Relaxed structures from a DFT study of As on In's site near the interface of Al2O3 on In-terminated InAs(001)

They can include metastable forms and reference structures, such as a clean host or a free molecule. Learned potentials proposed many of the starting structures, and made any amorphous part.

A periodic cell (Al62As41H2In47O104, charge -2), relaxed in r2SCAN:
256
Lattice="12.2171 0 0 0 12.2171 0 -0.1269 -0.2775 28.9809" pbc="T T T"
In 3.296 5.451 0.031
In 2.68 0.184 0.332
In 6.311 8.754 0.519
In 11.95 9.034 0.532
In 6.156 3.008 0.646
In 8.946 6.129 0.571
In 9.255 11.82 0.657
As 1.382 4.202 1.425
As 4.447 7.323 1.652
As 1.459 10.583 1.804
As 10.745 1.338 1.904
As 4.4 1.485 1.869
As 7.397 10.611 1.99
As 7.55 4.587 2.148
As 10.638 7.404 2.082
In 2.995 8.956 3.236
In 2.852 3.027 3.328
In 0.08 5.797 3.269
In 9.15 2.91 3.384
In 9.048 9.039 3.416
In 5.909 6.058 3.522
In 0.021 12.068 3.478
In 5.879 12.143 3.462
As 1.498 7.43 4.83
As 1.495 1.442 4.937
As 7.547 1.399 4.883
As 4.403 4.449 4.944
As 10.701 4.408 4.887
As 4.432 10.473 4.889
As 10.615 10.549 4.918
As 7.517 7.563 4.96
In 5.991 2.905 6.416
In 9.093 5.956 6.356
In 12.116 8.924 6.385
In 2.936 12.02 6.448
In 9.047 12.056 6.43
In 12.134 2.883 6.474
In 2.932 5.966 6.52
In 5.961 9.022 6.524
As 7.557 4.436 7.9
As 1.35 10.538 7.917
As 4.514 1.326 7.95
As 10.556 1.382 7.956
As 1.398 4.421 8.014
As 4.52 7.427 8.035
As 10.613 7.411 7.957
As 7.523 10.568 8.001
As 3.522 9.623 8.974
In 2.987 2.88 9.447
In 9.081 8.986 9.437
In 9.094 2.976 9.465
In 6.054 5.884 9.52
In 12.07 12.053 9.45
In 6.072 -0.08 9.575
In -0.017 6.014 9.614
As 1.783 7.716 10.549
As 1.408 1.368 10.974
As 4.503 4.35 11.029
As 7.579 7.455 11.02
As 10.606 10.502 10.981
As 7.603 1.5 11.063
As 10.603 4.412 11.091
As 4.536 10.663 11.106
In 0.141 8.907 12.193
In 2.845 6.019 12.261
In 5.998 8.963 12.518
In 9.108 12.081 12.481
In 2.936 -0.044 12.58
In 12.1 2.809 12.579
In 9.114 5.979 12.613
In 6.01 2.905 12.663
As 10.886 7.513 13.837
As 1.446 4.448 13.949
As 4.347 7.438 13.898
As 1.387 10.52 13.933
As 7.492 10.625 13.938
As 10.663 1.208 14.202
As 4.449 1.379 14.234
As 7.473 4.534 14.212
In 9.261 9.14 15.111
In 8.784 2.584 15.37
In 3.176 3.292 15.509
In -0.003 5.944 15.505
In 2.946 9.126 15.469
In 5.721 5.991 15.62
H 8.303 7.703 15.662
In 12.029 11.635 15.686
In 5.896 11.868 15.697
O 7.211 1.319 16.011
O 4.72 10.086 16.131
O 11.013 9.879 16.268
O 4.014 4.993 16.526
O 10.885 5.131 16.757
O 6.388 7.558 16.893
O 1.385 6.698 16.993
O 1.168 0.071 17.221
O 3.77 7.686 17.174
Al 5.152 8.755 17.211
O 2.383 2.614 17.34
O 8.302 9.818 17.26
O 8.932 2.665 17.43
O 1.752 9.629 17.476
Al 3.029 6.084 17.566
O 9.741 7.727 17.625
Al 7.955 8.08 17.554
Al 9.789 5.953 17.749
Al 7.261 1.352 17.774
O 11.465 1.819 17.825
O 8.143 5.337 17.837
O 6.016 0.071 17.948
Al 0.93 1.682 17.924
Al 10.737 9.19 17.853
Al 1.341 8.073 18.117
Al 1.853 11.144 18.374
O 8.661 0.463 18.459
Al 8.665 10.954 18.524
Al 8.211 3.777 18.575
O 5.685 9.621 18.609
Al 9.981 1.758 18.716
O 6.721 2.785 18.74
O 10.426 10.663 18.802
O 12.004 8.457 18.909
O 3.415 11.494 18.929
Al 2.937 3.138 18.953
O 2.609 4.877 18.957
Al 5.091 11.238 18.987
O 2.397 7.364 19.338
O 7.55 7.721 19.291
O 5.512 5.13 19.439
O 10.021 5.881 19.493
O 1.603 2.124 19.599
O 9.205 3.049 19.872
Al 6.382 6.511 19.882
O 0.778 11.532 19.874
Al 5.793 3.544 20.049
O 8.033 10.228 19.956
O 4.229 2.643 20.084
Al 11.187 11.516 20.148
Al 6.567 9.161 20.183
O 10.609 0.939 20.317
O 0.226 6.178 20.347
Al 1.944 5.715 20.417
O 5.269 7.822 20.36
O 11.55 3.391 20.5
Al 11.132 5.036 20.54
Al 3.56 7.918 20.542
Al 11.644 7.826 20.556
Al 9.077 6.61 20.85
O 5.544 10.794 20.764
Al 0.848 2.804 21.035
O 9.897 8.161 20.959
O 7.467 6.079 21.237
O 2.983 9.43 21.23
Al 1.534 -0.048 21.401
Al 10.094 2.398 21.372
Al 8.927 9.738 21.427
O 3.103 6.514 21.505
O 10.607 10.538 21.52
O 3.291 0.096 21.619
Al 4.225 1.652 21.638
O 6.695 3.587 21.575
O 1.725 4.239 21.57
O 5.923 1.091 21.659
O 10.117 5.518 21.882
O 7.357 8.81 21.93
Al 4.087 10.664 21.924
O 0.305 8.291 21.953
O 0.829 1.409 22.103
Al 6.599 11.74 22.238
O 8.767 1.677 22.349
O 8.278 11.168 22.351
Al 1.664 9.347 22.5
O 0.848 10.946 22.456
Al 7.074 2.181 22.607
Al 7.088 5.149 22.71
O 3.824 2.714 22.926
O 10.975 2.982 22.946
O 5.283 5.171 22.997
Al 4.04 6.417 22.967
Al 11.424 10.774 23.091
O 4.832 7.928 23.166
O 5.365 10.937 23.171
Al 1.518 4.592 23.352
O 0.142 5.623 23.408
Al 6.544 8.163 23.381
Al 8.98 0.203 23.455
O 10.853 0.223 23.498
O 8.457 4.334 23.515
Al 12.074 1.707 23.648
Al 10.455 4.961 23.591
O 3.018 10.406 23.59
O 7.157 0.58 23.788
Al 0.026 7.443 23.792
O 1.802 8.233 23.823
Al 4.788 3.735 23.918
O 2.856 5.582 24.047
O 7.241 6.624 23.957
O 6.335 2.849 24.175
O 11.502 9.379 24.161
O 1.086 3.148 24.259
O 10.476 6.738 24.28
Al 4.267 11.318 24.447
O 4.483 0.696 25.044
O 6.581 9.086 24.96
O 8.943 11.344 24.957
Al 8.35 3.63 25.124
Al 2.673 9.181 25.058
O 0.635 0.91 25.221
Al 6.493 1.287 25.33
O 10.077 4.162 25.336
Al 7.495 10.474 25.533
O 4.507 4.509 25.55
Al 3.436 5.96 25.735
O 0.387 7.536 25.67
Al 7.316 6.395 25.75
O 3.563 7.765 25.772
O 4.22 10.159 25.777
O 8.187 2.01 25.889
Al 1.321 2.471 25.867
Al 11.989 9.278 25.892
Al 10.442 6.902 26.011
O 1.441 10.16 25.983
O 7.259 4.621 26.151
Al 5.205 8.442 26.162
O 6.449 11.738 26.213
O 11.392 10.93 26.405
Al 0.689 11.788 26.4
O 5.814 6.848 26.492
O 8.739 7.098 26.479
Al 4.104 1.387 26.63
Al 9.708 11.168 26.568
O 5.648 2.239 26.698
O 2.775 2.389 26.725
Al 5.673 4.03 26.775
Al 10.912 4.047 26.869
O 10.716 8.448 26.892
O 8.423 9.96 26.928
O 0.193 3.148 27
O 2.305 5.665 27.057
O 11.412 5.732 27.051
Al 5.121 10.975 27.121
Al 0.771 6.618 27.153
Al 8.731 1.797 27.609
O 4.052 -0.031 27.74
O 9.49 0.212 27.713
O 5.523 9.387 27.711
Al 9.104 8.567 27.757
O 10.075 2.897 27.922
O 0.972 0.36 27.971
H 9.135 5.051 28.078
O 5.031 4.265 28.398
O 0.96 7.64 28.5
O 7.535 1.644 28.829
In 11.979 2.062 28.817
O 8.016 7.731 28.921
O 10.027 9.742 28.948

A periodic cell (Al62As41H2In47O104, charge -1, net moment 1 μB), relaxed in r2SCAN:
256
Lattice="12.2171 0 0 0 12.2171 0 -0.1269 -0.2775 28.9809" pbc="T T T"
In 3.289 5.447 0.023
In 2.685 0.163 0.33
In 8.944 6.122 0.548
In 6.303 8.74 0.504
In 11.94 9.026 0.502
In 6.154 2.978 0.618
In 9.225 11.83 0.637
As 1.379 4.194 1.427
As 4.442 7.312 1.647
As 1.452 10.566 1.789
As 10.734 1.324 1.902
As 4.402 1.466 1.861
As 7.39 10.596 1.984
As 7.551 4.564 2.117
As 10.634 7.395 2.064
In 2.994 8.949 3.225
In 2.851 3.004 3.312
In 0.073 5.791 3.253
In 9.153 2.911 3.376
In 9.044 9.027 3.391
In 5.909 6.03 3.495
In 0.014 12.049 3.462
In 5.878 12.124 3.458
As 1.5 7.419 4.815
As 1.482 1.428 4.924
As 7.549 1.389 4.868
As 4.404 4.422 4.921
As 10.706 4.404 4.885
As 7.52 7.537 4.937
As 4.431 10.463 4.894
As 10.603 10.533 4.9
In 6.004 2.9 6.405
In 9.099 5.95 6.35
In 12.125 8.93 6.365
In 2.949 12.043 6.423
In 9.048 12.05 6.42
In 12.133 2.875 6.471
In 2.95 5.955 6.491
In 5.993 9.006 6.494
As 4.517 1.334 7.942
As 10.555 1.377 7.949
As 7.563 4.434 7.892
As 10.611 7.422 7.938
As 1.352 10.562 7.885
As 1.41 4.415 7.994
As 4.541 7.414 8
As 7.524 10.561 7.992
As 3.342 9.443 9.108
In 2.982 2.876 9.45
In 9.079 8.982 9.44
In 12.067 12.048 9.442
In 9.076 2.952 9.455
In 6.056 5.881 9.508
In 12.159 5.97 9.568
In 6.054 12.119 9.568
As 1.711 7.634 10.617
As 1.405 1.36 10.967
As 4.516 4.342 11.018
As 7.575 7.452 11.012
As 10.607 10.502 10.976
As 7.587 1.478 11.058
As 10.585 4.396 11.076
As 4.504 10.645 11.1
In 0.13 8.938 12.232
In 2.898 5.997 12.3
In 6.015 8.985 12.514
In 9.112 12.081 12.483
In 2.949 -0.026 12.589
In 12.109 2.815 12.572
In 9.118 5.987 12.611
In 6.016 2.904 12.666
As 10.885 7.515 13.845
As 4.365 7.465 13.899
As 1.403 10.538 13.945
As 7.501 10.635 13.944
As 1.454 4.447 13.952
As 10.666 1.217 14.192
As 4.453 1.395 14.242
As 7.479 4.536 14.204
In 9.259 9.144 15.126
In 8.79 2.591 15.373
In 3.188 3.309 15.523
In 0.008 5.952 15.508
In 2.945 9.132 15.494
In 5.729 6.002 15.625
H 8.299 7.703 15.648
In 12.028 11.648 15.697
In 5.898 11.878 15.704
O 7.215 1.326 16.007
O 4.731 10.094 16.123
O 11.018 9.888 16.268
O 4.019 5.015 16.53
O 10.892 5.131 16.747
O 6.397 7.563 16.897
O 1.39 6.712 16.989
O 1.173 0.076 17.222
O 3.779 7.705 17.154
Al 5.166 8.768 17.209
O 2.384 2.622 17.34
O 8.313 9.815 17.263
O 8.933 2.671 17.428
O 1.75 9.634 17.477
Al 3.034 6.105 17.582
O 9.749 7.729 17.615
Al 7.962 8.077 17.567
Al 9.798 5.953 17.744
Al 7.263 1.361 17.773
O 11.463 1.813 17.814
O 8.149 5.342 17.823
O 6.015 0.081 17.943
Al 0.929 1.688 17.925
Al 10.738 9.197 17.856
Al 1.335 8.08 18.122
Al 1.854 11.151 18.38
O 8.661 0.467 18.456
Al 8.669 10.959 18.527
Al 8.212 3.785 18.574
O 5.699 9.631 18.606
Al 9.982 1.762 18.716
O 6.721 2.793 18.738
O 10.43 10.67 18.803
O 12.004 8.465 18.915
O 3.42 11.493 18.926
Al 2.938 3.142 18.957
O 2.61 4.88 18.958
Al 5.096 11.244 18.989
O 2.415 7.363 19.318
O 7.558 7.72 19.301
O 5.515 5.136 19.44
O 10.022 5.885 19.489
O 1.601 2.128 19.598
O 9.204 3.053 19.87
Al 6.38 6.516 19.892
O 0.78 11.536 19.878
O 8.037 10.231 19.957
O 4.229 2.648 20.087
Al 5.795 3.549 20.051
Al 6.57 9.168 20.188
Al 11.189 11.521 20.153
O 10.61 0.945 20.317
O 0.231 6.186 20.345
Al 1.945 5.711 20.422
O 5.269 7.831 20.357
O 11.55 3.398 20.496
Al 11.134 5.044 20.541
Al 3.56 7.923 20.54
Al 11.644 7.833 20.563
Al 9.074 6.618 20.844
O 5.545 10.798 20.765
Al 0.844 2.805 21.036
O 9.897 8.167 20.959
O 7.467 6.085 21.244
O 2.98 9.432 21.232
Al 1.535 -0.046 21.408
Al 10.094 2.405 21.371
Al 8.928 9.744 21.43
O 3.1 6.522 21.503
O 10.608 10.544 21.525
O 3.291 0.098 21.621
Al 4.225 1.656 21.64
O 6.695 3.593 21.579
O 1.724 4.239 21.573
O 5.923 1.096 21.661
O 10.117 5.527 21.881
O 7.356 8.817 21.933
Al 4.087 10.666 21.924
O 0.305 8.294 21.961
O 0.83 1.413 22.107
Al 6.598 11.746 22.24
O 8.278 11.176 22.35
O 8.768 1.685 22.351
Al 1.665 9.35 22.507
O 0.848 10.948 22.463
Al 7.073 2.185 22.609
Al 7.088 5.156 22.715
O 3.826 2.715 22.932
O 10.978 2.989 22.944
O 5.283 5.178 22.998
Al 4.038 6.422 22.965
Al 11.424 10.777 23.097
O 4.83 7.933 23.167
O 5.363 10.943 23.172
Al 1.513 4.591 23.354
O 0.14 5.625 23.409
Al 6.543 8.168 23.383
Al 8.981 0.21 23.452
O 10.854 0.229 23.504
O 8.461 4.344 23.519
Al 10.45 4.965 23.59
O 3.017 10.408 23.595
Al 12.073 1.711 23.652
O 7.157 0.587 23.791
Al 0.025 7.443 23.794
O 1.799 8.237 23.834
Al 4.79 3.742 23.918
O 2.853 5.584 24.044
O 7.238 6.629 23.965
O 6.339 2.857 24.182
O 11.5 9.383 24.171
O 1.081 3.151 24.271
O 10.477 6.74 24.288
Al 4.265 11.323 24.448
O 6.582 9.091 24.964
O 8.944 11.349 24.953
O 4.486 0.701 25.052
Al 8.346 3.634 25.125
Al 2.678 9.184 25.063
O 0.638 0.91 25.233
Al 6.492 1.291 25.333
O 10.076 4.156 25.34
Al 7.497 10.479 25.534
O 4.507 4.518 25.551
Al 3.425 5.96 25.728
O 0.382 7.533 25.68
Al 7.323 6.405 25.757
O 3.569 7.763 25.776
O 4.222 10.162 25.778
O 8.183 2.015 25.897
Al 1.318 2.473 25.877
Al 11.994 9.28 25.897
Al 10.453 6.907 26.019
O 1.446 10.16 25.999
O 7.26 4.629 26.157
Al 5.209 8.444 26.165
O 6.453 11.743 26.219
O 11.397 10.928 26.414
Al 0.692 11.789 26.411
O 5.832 6.861 26.518
O 8.749 7.112 26.483
Al 4.102 1.395 26.634
Al 9.714 11.178 26.556
O 5.649 2.246 26.711
O 2.771 2.393 26.741
Al 5.672 4.042 26.776
Al 10.905 4.045 26.874
O 10.732 8.447 26.923
O 8.432 9.97 26.928
O 0.183 3.136 27.016
O 2.302 5.655 27.056
O 11.411 5.727 27.06
Al 5.121 10.98 27.119
Al 0.77 6.61 27.159
Al 8.731 1.793 27.608
O 4.047 -0.029 27.741
O 9.515 0.221 27.707
O 5.52 9.395 27.716
Al 9.103 8.573 27.76
O 10.064 2.905 27.939
O 0.968 0.361 27.991
H 9.116 5.05 28.052
O 5.026 4.261 28.402
O 0.97 7.609 28.524
O 7.544 1.593 28.837
In 11.954 2.053 28.82
O 8.016 7.73 28.924
O 10.012 9.743 28.969

A periodic cell (Al62As41H2In47O104), relaxed in r2SCAN:
256
Lattice="12.2171 0 0 0 12.2171 0 -0.1269 -0.2775 28.9809" pbc="T T T"
In 3.275 5.419 0.018
O 10.128 10.014 0.002
In 2.686 0.155 0.321
In 8.942 6.12 0.54
In 6.295 8.724 0.488
In 11.923 9.011 0.491
In 6.152 2.975 0.609
In 9.216 11.826 0.637
As 1.374 4.154 1.446
As 4.434 7.295 1.632
As 1.441 10.557 1.773
As 10.729 1.318 1.909
As 4.404 1.454 1.856
As 7.385 10.579 1.984
As 7.552 4.56 2.115
As 10.61 7.394 2.079
In 0.055 5.768 3.226
In 2.973 8.924 3.187
In 2.829 2.936 3.331
In 9.148 2.905 3.375
In 8.998 8.999 3.41
In 5.894 12.132 3.446
In 5.895 6.016 3.476
In 0.006 12.029 3.451
As 1.484 7.399 4.778
As 4.422 10.462 4.847
As 7.556 1.389 4.885
As 4.416 4.371 4.895
As 10.697 4.396 4.892
As 10.571 10.532 4.887
As 1.472 1.355 4.983
As 7.46 7.52 4.983
In 12.097 8.924 6.307
In 6.008 2.89 6.423
In 2.955 5.912 6.414
In 9.084 5.938 6.359
In 9.05 12.052 6.437
In 12.128 2.868 6.477
In 5.988 9.105 6.491
In 3.031 12.017 6.457
As 7.532 4.46 7.92
As 10.6 7.429 7.927
As 1.413 10.457 7.919
As 4.544 1.33 7.98
As 10.59 1.347 7.973
As 1.41 4.425 7.987
As 4.482 7.466 7.988
As 7.515 10.598 8.028
As 2.172 8.169 8.546
In 2.956 2.863 9.434
In 9.057 8.968 9.428
In 9.03 2.903 9.462
In 12.137 12.055 9.508
In 6.068 5.945 9.578
In 12.033 5.87 9.552
In 5.95 12.025 9.671
As 1.508 7.519 10.815
As 4.269 10.426 10.859
As 10.563 10.546 10.949
As 1.45 1.365 11.016
As 4.531 4.323 10.985
As 7.532 1.444 11.053
As 10.523 4.341 11.104
As 7.565 7.516 11.062
In 0.062 9.134 12.342
In 3.043 5.966 12.374
In 5.94 9.15 12.428
In 3.108 -0.095 12.488
In 9.09 -0.101 12.504
In 12.117 2.805 12.593
In 9.101 6.006 12.623
In 6.03 2.908 12.681
As 10.903 7.522 13.828
As 1.464 4.471 13.935
As 4.412 7.543 13.898
As 1.467 10.635 13.974
As 7.497 10.653 13.951
As 10.663 1.229 14.206
As 4.453 1.401 14.227
As 7.476 4.554 14.209
In 9.249 9.144 15.123
In 8.789 2.611 15.386
In 3.19 3.314 15.521
In 0.027 5.975 15.508
In 2.935 9.14 15.521
In 5.727 6.029 15.629
H 8.312 7.69 15.606
In 12.023 11.667 15.722
In 5.895 11.9 15.713
O 7.212 1.349 16.012
O 4.735 10.108 16.119
O 11.019 9.891 16.254
O 4.016 5.028 16.515
O 10.896 5.141 16.718
O 6.422 7.587 16.88
O 1.401 6.731 16.981
O 3.807 7.707 17.14
O 1.183 0.079 17.23
Al 5.185 8.784 17.202
O 2.385 2.63 17.333
O 8.343 9.811 17.268
O 8.943 2.683 17.434
O 1.755 9.636 17.482
Al 3.044 6.121 17.59
O 9.753 7.724 17.601
Al 7.971 8.08 17.59
Al 9.805 5.95 17.733
Al 7.263 1.372 17.78
O 11.464 1.804 17.804
O 8.154 5.345 17.809
Al 10.727 9.206 17.848
O 6.014 0.091 17.941
Al 0.931 1.693 17.927
Al 1.325 8.085 18.129
Al 1.859 11.153 18.39
O 8.662 0.475 18.453
Al 8.676 10.967 18.531
Al 8.215 3.795 18.579
O 5.719 9.64 18.602
Al 9.986 1.767 18.719
O 6.724 2.804 18.741
O 10.44 10.683 18.797
O 11.995 8.471 18.913
O 3.428 11.49 18.928
Al 2.941 3.146 18.955
O 2.614 4.885 18.954
Al 5.104 11.25 18.992
O 2.43 7.365 19.301
O 7.561 7.718 19.309
O 5.516 5.144 19.44
O 10.023 5.88 19.481
O 1.602 2.135 19.592
O 9.204 3.056 19.873
Al 6.377 6.522 19.907
O 0.786 11.538 19.884
O 8.044 10.233 19.956
O 4.23 2.652 20.087
Al 5.795 3.556 20.054
Al 6.572 9.177 20.194
Al 11.194 11.525 20.156
O 10.614 0.95 20.316
O 0.236 6.194 20.337
Al 1.947 5.708 20.423
O 5.269 7.842 20.355
O 11.553 3.401 20.488
Al 11.14 5.048 20.538
Al 3.56 7.929 20.538
Al 11.643 7.839 20.565
Al 9.077 6.617 20.842
O 5.549 10.8 20.765
Al 0.844 2.806 21.034
O 9.897 8.168 20.956
O 2.977 9.435 21.231
O 7.469 6.089 21.25
Al 1.537 -0.047 21.417
Al 10.095 2.41 21.372
Al 8.931 9.746 21.433
O 3.098 6.527 21.499
O 10.611 10.545 21.525
O 3.294 0.1 21.623
Al 4.226 1.659 21.642
O 6.695 3.598 21.582
O 1.724 4.24 21.571
O 5.926 1.1 21.66
O 10.123 5.531 21.877
O 7.356 8.822 21.935
Al 4.089 10.667 21.924
O 0.306 8.295 21.963
O 0.833 1.415 22.107
Al 6.6 11.751 22.244
O 8.77 1.691 22.354
O 8.279 11.18 22.351
Al 1.666 9.35 22.512
O 0.848 10.949 22.47
Al 7.074 2.19 22.609
Al 7.089 5.161 22.721
O 3.829 2.718 22.934
O 10.983 2.992 22.94
O 5.282 5.184 22.999
Al 4.036 6.427 22.965
Al 11.424 10.777 23.1
O 4.829 7.937 23.167
O 5.363 10.947 23.173
Al 1.512 4.589 23.354
O 0.141 5.626 23.408
Al 6.542 8.172 23.386
Al 8.983 0.216 23.451
O 10.856 0.23 23.506
O 8.465 4.351 23.522
Al 10.449 4.964 23.59
O 3.017 10.405 23.597
Al 12.075 1.713 23.651
O 7.157 0.592 23.792
Al 0.025 7.441 23.797
O 1.796 8.236 23.84
Al 4.792 3.747 23.918
O 2.85 5.584 24.042
O 7.236 6.634 23.972
O 6.344 2.865 24.187
O 11.498 9.381 24.177
O 1.081 3.152 24.276
O 10.479 6.739 24.294
Al 4.263 11.325 24.447
O 6.582 9.095 24.968
O 8.943 11.357 24.954
O 4.486 0.702 25.057
Al 8.343 3.635 25.125
Al 2.68 9.182 25.066
O 0.641 0.909 25.236
Al 6.492 1.294 25.335
O 10.075 4.149 25.341
Al 7.498 10.483 25.534
O 4.507 4.525 25.554
Al 3.414 5.958 25.726
O 0.382 7.53 25.692
Al 7.328 6.411 25.764
O 3.573 7.759 25.78
O 4.222 10.164 25.779
O 8.18 2.017 25.904
Al 1.318 2.473 25.881
Al 11.995 9.279 25.901
Al 10.46 6.907 26.024
O 1.448 10.156 26.007
O 7.262 4.634 26.161
Al 5.212 8.446 26.168
O 6.455 11.747 26.224
O 11.397 10.926 26.419
Al 0.693 11.787 26.41
O 5.847 6.873 26.542
O 8.756 7.117 26.488
Al 4.101 1.401 26.636
Al 9.716 11.186 26.552
O 5.649 2.25 26.718
O 2.768 2.398 26.752
Al 5.673 4.048 26.776
Al 10.902 4.038 26.874
O 10.743 8.443 26.945
O 8.439 9.974 26.928
O 0.179 3.128 27.024
O 2.297 5.646 27.06
O 11.408 5.719 27.065
Al 5.12 10.986 27.116
Al 0.765 6.6 27.169
Al 8.727 1.791 27.612
O 4.046 -0.025 27.743
O 9.522 0.222 27.714
O 5.516 9.403 27.72
Al 9.101 8.572 27.758
O 10.058 2.905 27.947
O 0.964 0.356 27.995
H 9.108 5.043 28.049
O 5.024 4.259 28.406
O 0.961 7.564 28.561
In 11.938 2.035 28.812
O 7.547 1.58 28.851
O 8.015 7.729 28.927
